Relaxed structures from a DFT study of Si on Ga's site in Ga2O3 (C2/m)

They can include metastable forms and reference structures, such as a clean host or a free molecule. Learned potentials proposed many of the starting structures, and made any amorphous part.

A periodic cell (Ga67O102Si, charge +1), relaxed in HSE06:
170
Lattice="-3.3664 -4.563 -11.2802 -1.3865 -12.168 5.6401 -10.8923 6.084 -5.6401" pbc="T T T"
Ga -13.568 1.511 -15.266
O -13.171 -4.528 -13.478
O -13.109 -1.521 -13.485
O -13.169 1.483 -13.473
Ga -10.186 -3.04 -12.938
Ga -10.191 0 -12.944
O -9.207 -4.566 -12.639
O -9.202 -1.518 -12.649
Ga -13.456 -6.07 -12.327
Ga -13.418 -3.02 -12.315
Ga -13.417 -0.023 -12.31
O -11.567 -6.064 -11.648
O -5.407 -4.566 -11.639
O -11.54 -3.034 -11.646
O -11.538 -0.005 -11.644
O -13.614 -7.594 -10.917
O -7.45 -6.106 -10.882
O -13.623 -4.526 -10.931
O -7.454 -3.049 -10.912
O -13.608 -1.519 -10.927
Ga -11.72 -10.648 -10.239
Ga -11.733 -7.603 -10.23
Ga -5.567 -6.074 -10.235
Ga -11.714 -4.557 -10.237
Ga -5.569 -3.047 -10.231
Ga -11.692 -1.52 -10.227
Ga -11.701 1.521 -10.231
O -9.818 -7.602 -9.912
O -3.668 -6.098 -9.899
O -9.801 -4.555 -9.914
O -9.784 -1.519 -9.907
O -9.781 1.527 -9.914
Ga -8.834 -9.125 -9.626
Ga -8.83 -6.081 -9.624
Ga -8.801 -3.043 -9.617
Ga -8.799 0.003 -9.618
O -12.049 -12.168 -9.078
O -12.066 -9.13 -9.073
O -12.066 -6.075 -9.079
O -5.902 -4.58 -9.07
O -12.051 -3.037 -9.078
O -5.905 -1.538 -9.065
O -12.041 0 -9.078
O -12.055 3.034 -9.063
O -5.872 -7.608 -8.91
O -8.368 -9.132 -7.856
O -8.369 -6.077 -7.852
O -8.343 -12.163 -7.85
O -8.343 -3.045 -7.841
O -8.349 0 -7.841
Ga -5.448 -13.666 -7.299
Ga -5.474 -10.608 -7.305
Ga -11.599 -9.127 -7.299
Si -5.456 -7.607 -7.321
Ga -11.601 -6.084 -7.303
Ga -5.474 -4.607 -7.297
Ga -11.591 -3.043 -7.301
Ga -5.45 -1.551 -7.287
Ga -11.585 -0.001 -7.301
Ga -11.596 3.044 -7.283
O -4.567 -8.97 -7.055
O -4.566 -6.245 -7.051
O -4.481 -12.123 -7.006
O -10.6 -10.643 -7.007
O -10.611 -7.605 -7.015
O -10.607 -4.567 -7.009
O -4.481 -3.093 -6.995
O -10.601 -1.524 -7.012
O -10.606 1.524 -7.002
O -10.608 4.566 -7.005
Ga -8.677 -13.686 -6.689
Ga -8.688 -10.648 -6.693
Ga -8.691 -7.605 -6.719
Ga -8.694 -4.561 -6.689
Ga -2.563 -3.06 -6.675
Ga -8.687 -1.521 -6.685
Ga -8.685 1.523 -6.69
O -6.683 -7.605 -6.209
O -6.793 -13.684 -6
O -6.794 -10.631 -6
O -12.948 -9.146 -6.001
O -12.944 -6.094 -6.004
O -6.796 -4.58 -5.994
O -6.798 -1.529 -5.993
O -6.796 1.517 -5.997
O -8.839 -12.16 -5.276
O -8.809 -9.091 -5.283
O -8.813 -6.121 -5.283
O -2.726 -4.597 -5.281
O -8.848 -3.052 -5.275
O -2.715 -1.538 -5.265
O -8.851 0.001 -5.272
O -8.847 3.042 -5.28
Ga -6.957 -12.189 -4.583
Ga -6.948 -9.171 -4.58
Ga -13.102 -7.611 -4.587
Ga -6.949 -6.039 -4.579
Ga -6.962 -3.023 -4.582
Ga -6.959 0.006 -4.586
Ga -6.955 3.042 -4.596
O -5.045 -15.219 -4.268
O -5.045 -12.175 -4.265
O -5.039 -9.134 -4.304
O -11.181 -7.61 -4.28
O -5.038 -6.074 -4.296
O -11.175 -4.572 -4.281
O -5.047 -3.039 -4.25
O -11.185 -1.521 -4.276
O -5.043 -0.001 -4.254
O -11.195 1.527 -4.261
Ga -4.06 -13.698 -3.974
Ga -4.057 -10.655 -3.974
Ga -10.179 -9.12 -3.991
Ga -4.068 -7.606 -3.987
Ga -10.186 -6.092 -3.994
Ga -4.053 -4.555 -3.963
Ga -10.2 -3.044 -3.984
Ga -4.054 -1.519 -3.961
Ga -10.204 0.002 -3.99
Ga -10.187 3.038 -3.987
O -7.238 -7.605 -3.492
O -7.294 -10.666 -3.425
O -7.302 -4.546 -3.423
O -7.308 -1.509 -3.423
O -7.296 1.526 -3.428
O -3.615 -13.711 -2.195
O -3.606 -10.657 -2.203
O -9.727 -9.123 -2.213
O -3.61 -7.609 -2.214
O -9.736 -6.082 -2.215
O -3.598 -4.559 -2.186
O -9.757 -3.027 -2.204
O -3.59 -1.528 -2.182
O -3.59 1.523 -2.203
Ga -6.837 -7.608 -1.681
Ga -6.842 -1.515 -1.651
Ga -6.834 -10.665 -1.646
Ga -6.844 -4.557 -1.646
O -5.853 -12.191 -1.36
O -5.854 -9.132 -1.388
O -5.852 -6.082 -1.384
O -11.993 -4.549 -1.371
O -5.856 -3.037 -1.355
Ga -10.074 -7.603 -1.054
Ga -10.08 -4.558 -1.054
Ga -3.939 -12.181 -1.04
Ga -3.938 -9.133 -1.048
Ga -3.936 -6.093 -1.048
Ga -3.947 -3.042 -1.023
Ga -3.927 0.006 -1.044
O -2.048 -9.128 -0.368
O -8.182 -7.604 -0.382
O -2.046 -6.085 -0.368
O -8.197 -4.558 -0.363
O -2.038 -3.045 -0.302
O -4.098 -10.648 0.364
O -4.097 -7.599 0.36
O -10.243 -6.089 0.361
O -4.088 -4.545 0.392
Ga -2.204 -10.651 1.045
Ga -2.205 -7.612 1.041
Ga -2.202 -4.58 1.04
O -6.428 -9.126 1.366
O -6.439 -6.087 1.357
Ga -5.44 -10.646 1.662
Ga -5.445 -7.603 1.655
O -2.542 -12.17 2.205
O -2.533 -9.124 2.204
O -2.535 -6.076 2.202
Ga -2.082 -12.158 3.979

A periodic cell (Ga67O102Si, charge +1), relaxed in DD-r2SCAN (26.5% exact exchange):
170
Lattice="-3.3153 -4.5262 -11.2031 -1.3831 -12.0698 5.6015 -10.7797 6.0349 -5.6015" pbc="T T T"
Ga -13.407 1.5 -15.163
O -13.015 -4.492 -13.389
O -12.956 -1.508 -13.394
O -13.013 1.474 -13.384
Ga -10.073 -3.015 -12.851
Ga -10.078 0 -12.857
O -9.095 -4.528 -12.556
O -9.091 -1.505 -12.567
Ga -13.305 -6.023 -12.244
Ga -13.272 -2.996 -12.233
Ga -13.271 -0.02 -12.227
O -11.435 -6.015 -11.567
O -5.333 -4.529 -11.557
O -11.41 -3.009 -11.564
O -11.407 -0.004 -11.563
O -13.479 -4.49 -10.862
O -13.463 -1.506 -10.856
O -13.469 -7.532 -10.848
O -7.362 -6.056 -10.812
O -7.367 -3.023 -10.842
Ga -11.593 -10.562 -10.172
Ga -11.606 -7.541 -10.163
Ga -5.497 -6.024 -10.166
Ga -11.589 -4.519 -10.169
Ga -5.5 -3.021 -10.163
Ga -11.567 -1.507 -10.16
Ga -11.575 1.509 -10.164
O -9.711 -7.54 -9.843
O -3.617 -6.047 -9.829
O -9.695 -4.517 -9.845
O -9.677 -1.506 -9.839
O -9.674 1.515 -9.846
Ga -8.729 -9.051 -9.561
Ga -8.727 -6.031 -9.559
Ga -8.697 -3.017 -9.553
Ga -8.695 0.004 -9.554
O -11.929 -12.069 -9.016
O -11.945 -9.056 -9.012
O -11.944 -6.025 -9.019
O -5.836 -4.542 -9.008
O -11.93 -3.012 -9.017
O -5.841 -1.523 -9.004
O -11.921 0.001 -9.017
O -11.933 3.01 -9.003
O -5.805 -7.546 -8.849
O -8.242 -12.064 -7.797
O -8.266 -9.057 -7.804
O -8.266 -6.027 -7.801
O -8.242 -3.02 -7.79
O -8.249 0.001 -7.79
Ga -5.388 -13.558 -7.251
Ga -5.41 -10.525 -7.255
Ga -11.481 -9.053 -7.251
Si -5.39 -7.545 -7.269
Ga -11.484 -6.034 -7.256
Ga -11.474 -3.019 -7.253
Ga -11.468 -0.001 -7.253
Ga -5.411 -4.565 -7.248
Ga -5.39 -1.535 -7.24
Ga -11.48 3.019 -7.236
O -4.423 -12.028 -6.961
O -10.485 -10.556 -6.964
O -4.505 -8.9 -7.007
O -10.496 -7.543 -6.972
O -4.505 -6.19 -7.003
O -10.491 -4.53 -6.966
O -4.423 -3.063 -6.951
O -10.486 -1.511 -6.968
O -10.491 1.512 -6.958
O -10.494 4.528 -6.962
Ga -8.596 -7.542 -6.673
Ga -8.582 -13.575 -6.644
Ga -8.591 -10.561 -6.648
Ga -8.598 -4.524 -6.645
Ga -2.524 -3.032 -6.632
Ga -8.591 -1.508 -6.64
Ga -8.589 1.511 -6.646
O -6.606 -7.543 -6.158
O -6.715 -13.573 -5.957
O -6.716 -10.545 -5.957
O -12.812 -9.071 -5.959
O -12.808 -6.044 -5.961
O -6.718 -4.541 -5.951
O -6.72 -1.515 -5.95
O -6.719 1.506 -5.955
O -8.719 -9.017 -5.253
O -8.722 -6.071 -5.252
O -2.694 -4.559 -5.25
O -8.749 -12.061 -5.245
O -8.757 -3.027 -5.244
O -2.683 -1.524 -5.235
O -8.761 0.002 -5.242
O -8.756 3.018 -5.25
Ga -6.884 -12.088 -4.554
Ga -6.875 -9.094 -4.551
Ga -12.971 -7.549 -4.558
Ga -6.876 -5.992 -4.551
Ga -6.889 -2.998 -4.553
Ga -6.887 0.007 -4.557
Ga -6.882 3.018 -4.567
O -4.985 -9.058 -4.272
O -4.984 -6.025 -4.264
O -11.064 -4.535 -4.251
O -4.992 -15.094 -4.238
O -4.991 -12.074 -4.235
O -11.07 -7.548 -4.25
O -4.993 -3.014 -4.22
O -11.073 -1.509 -4.245
O -4.99 0 -4.224
O -11.083 1.516 -4.229
Ga -10.071 -9.047 -3.965
Ga -4.014 -7.543 -3.957
Ga -10.078 -6.043 -3.969
Ga -10.091 -3.02 -3.958
Ga -10.094 0.002 -3.964
Ga -10.077 3.015 -3.96
Ga -4.009 -13.585 -3.948
Ga -4.006 -10.568 -3.947
Ga -4.001 -4.518 -3.936
Ga -4.003 -1.506 -3.935
O -7.171 -7.542 -3.467
O -7.226 -10.577 -3.403
O -7.233 -4.51 -3.402
O -7.241 -1.497 -3.401
O -7.23 1.514 -3.405
O -3.567 -13.598 -2.183
O -3.559 -10.569 -2.189
O -9.623 -9.049 -2.2
O -3.562 -7.546 -2.198
O -9.631 -6.034 -2.202
O -3.551 -4.521 -2.172
O -9.651 -3.003 -2.192
O -3.544 -1.515 -2.169
O -3.544 1.511 -2.189
Ga -6.774 -7.545 -1.671
Ga -6.771 -10.577 -1.637
Ga -6.78 -4.52 -1.637
Ga -6.779 -1.502 -1.642
O -5.793 -12.09 -1.355
O -5.793 -9.056 -1.382
O -5.791 -6.032 -1.377
O -11.874 -4.513 -1.366
O -5.795 -3.012 -1.349
Ga -3.898 -12.08 -1.034
Ga -3.897 -9.058 -1.04
Ga -9.975 -7.542 -1.049
Ga -3.895 -6.043 -1.039
Ga -9.981 -4.521 -1.049
Ga -3.905 -3.016 -1.017
Ga -3.886 0.006 -1.037
O -2.024 -9.053 -0.363
O -8.101 -7.542 -0.377
O -2.022 -6.034 -0.362
O -8.115 -4.52 -0.358
O -2.016 -3.02 -0.299
O -4.062 -10.561 0.357
O -4.061 -7.537 0.354
O -10.149 -6.039 0.352
O -4.052 -4.508 0.386
Ga -2.186 -10.565 1.036
Ga -2.187 -7.55 1.033
Ga -2.183 -4.542 1.032
O -6.372 -9.052 1.359
O -6.383 -6.037 1.35
Ga -5.391 -7.541 1.644
Ga -5.386 -10.56 1.651
O -2.53 -12.071 2.189
O -2.521 -9.05 2.188
O -2.521 -6.026 2.188
Ga -2.074 -12.061 3.949

A periodic cell (Ga67O102Si, charge +1), relaxed in r2SCAN:
170
Lattice="-3.3555 -4.5596 -11.2827 -1.3864 -12.1589 5.6413 -10.8701 6.0794 -5.6413" pbc="T T T"
Ga -13.531 1.512 -15.269
O -13.124 -4.525 -13.484
O -13.063 -1.519 -13.489
O -13.122 1.485 -13.478
Ga -10.173 0 -12.951
Ga -10.167 -3.037 -12.945
O -9.178 -1.516 -12.658
O -9.182 -4.562 -12.648
Ga -13.424 -6.066 -12.332
Ga -13.39 -3.018 -12.321
Ga -13.389 -0.021 -12.316
O -11.538 -6.06 -11.647
O -5.388 -4.562 -11.637
O -11.512 -3.032 -11.644
O -11.509 -0.004 -11.642
O -13.587 -7.588 -10.928
O -7.434 -6.1 -10.891
O -13.597 -4.524 -10.941
O -7.439 -3.045 -10.921
O -13.581 -1.517 -10.935
Ga -11.696 -10.64 -10.243
Ga -11.709 -7.596 -10.234
Ga -5.552 -6.069 -10.236
Ga -11.691 -4.552 -10.241
Ga -5.555 -3.043 -10.234
Ga -11.669 -1.518 -10.231
Ga -11.677 1.52 -10.234
O -9.798 -7.596 -9.911
O -3.657 -6.092 -9.897
O -9.782 -4.55 -9.912
O -9.764 -1.517 -9.907
O -9.761 1.527 -9.914
Ga -8.81 -9.118 -9.627
Ga -8.807 -6.075 -9.625
Ga -8.776 -3.039 -9.618
Ga -8.774 0.004 -9.619
O -12.042 -12.158 -9.081
O -12.058 -9.123 -9.077
O -12.058 -6.069 -9.083
O -5.901 -4.575 -9.072
O -12.043 -3.034 -9.082
O -5.908 -1.534 -9.069
O -12.033 0.001 -9.081
O -12.046 3.032 -9.067
O -5.867 -7.601 -8.912
O -8.306 -12.153 -7.852
O -8.331 -9.124 -7.859
O -8.332 -6.072 -7.857
O -8.306 -3.043 -7.845
O -8.313 0.001 -7.844
Ga -5.439 -13.657 -7.305
Ga -5.462 -10.602 -7.309
Ga -11.579 -9.12 -7.305
Si -5.443 -7.6 -7.322
Ga -11.582 -6.079 -7.31
Ga -5.463 -4.599 -7.302
Ga -11.572 -3.041 -7.307
Ga -5.442 -1.547 -7.294
Ga -11.565 -0.001 -7.307
Ga -11.578 3.041 -7.29
O -4.55 -8.964 -7.059
O -4.55 -6.237 -7.055
O -4.466 -12.116 -7.013
O -10.575 -10.634 -7.016
O -10.586 -7.599 -7.024
O -10.582 -4.563 -7.018
O -4.467 -3.086 -7.002
O -10.576 -1.522 -7.02
O -10.581 1.523 -7.01
O -10.584 4.562 -7.013
Ga -8.657 -13.675 -6.692
Ga -8.667 -10.639 -6.696
Ga -8.671 -7.598 -6.722
Ga -8.674 -4.557 -6.693
Ga -2.553 -3.055 -6.679
Ga -8.666 -1.52 -6.689
Ga -8.664 1.522 -6.694
O -6.665 -7.599 -6.2
O -6.774 -13.673 -5.997
O -6.774 -10.624 -5.997
O -12.918 -9.138 -5.998
O -12.914 -6.088 -6.001
O -6.776 -4.574 -5.991
O -6.779 -1.526 -5.99
O -6.778 1.517 -5.995
O -8.824 -12.15 -5.284
O -8.794 -9.084 -5.293
O -8.797 -6.115 -5.293
O -2.723 -4.591 -5.289
O -8.831 -3.049 -5.284
O -2.711 -1.535 -5.274
O -8.835 0.002 -5.282
O -8.831 3.04 -5.29
Ga -6.943 -12.177 -4.585
Ga -6.933 -9.16 -4.583
Ga -13.077 -7.605 -4.589
Ga -6.934 -6.037 -4.583
Ga -6.948 -3.021 -4.584
Ga -6.945 0.007 -4.589
Ga -6.941 3.04 -4.598
O -5.036 -15.206 -4.265
O -5.035 -12.164 -4.262
O -5.028 -9.125 -4.301
O -11.16 -7.604 -4.278
O -5.027 -6.069 -4.293
O -11.154 -4.569 -4.279
O -11.164 -1.52 -4.273
O -5.034 -0.001 -4.251
O -11.173 1.527 -4.257
O -5.037 -3.036 -4.247
Ga -4.045 -13.686 -3.973
Ga -4.042 -10.646 -3.973
Ga -10.154 -9.113 -3.991
Ga -4.05 -7.599 -3.983
Ga -10.16 -6.087 -3.994
Ga -4.038 -4.551 -3.961
Ga -10.173 -3.042 -3.984
Ga -4.039 -1.518 -3.961
Ga -10.177 0.002 -3.99
Ga -10.16 3.037 -3.987
O -7.24 -7.598 -3.493
O -7.296 -10.655 -3.428
O -7.303 -4.544 -3.427
O -7.311 -1.508 -3.426
O -7.299 1.525 -3.43
O -3.589 -13.698 -2.197
O -3.58 -10.647 -2.204
O -9.69 -9.116 -2.215
O -3.583 -7.602 -2.213
O -9.699 -6.078 -2.217
O -3.572 -4.555 -2.187
O -9.719 -3.025 -2.207
O -3.565 -1.526 -2.184
O -3.565 1.522 -2.204
Ga -6.825 -10.655 -1.652
Ga -6.828 -7.601 -1.685
Ga -6.835 -4.553 -1.652
Ga -6.833 -1.513 -1.656
O -5.839 -12.18 -1.367
O -5.839 -9.123 -1.395
O -5.838 -6.076 -1.39
O -11.968 -4.546 -1.378
O -5.842 -3.034 -1.361
Ga -10.054 -7.598 -1.058
Ga -10.06 -4.554 -1.057
Ga -3.93 -12.17 -1.042
Ga -3.929 -9.125 -1.048
Ga -3.927 -6.087 -1.048
Ga -3.937 -3.038 -1.026
Ga -3.918 0.006 -1.045
O -2.04 -9.121 -0.363
O -8.163 -7.598 -0.377
O -2.038 -6.079 -0.362
O -8.178 -4.554 -0.359
O -2.032 -3.042 -0.298
O -4.094 -10.639 0.357
O -4.092 -7.592 0.354
O -10.227 -6.084 0.352
O -4.083 -4.541 0.387
Ga -2.201 -10.643 1.045
Ga -2.201 -7.606 1.041
Ga -2.198 -4.575 1.042
O -6.419 -9.119 1.371
O -6.43 -6.082 1.361
Ga -5.425 -10.638 1.665
Ga -5.43 -7.597 1.658
O -2.555 -12.16 2.204
O -2.546 -9.117 2.203
O -2.546 -6.07 2.203
Ga -2.085 -12.15 3.975
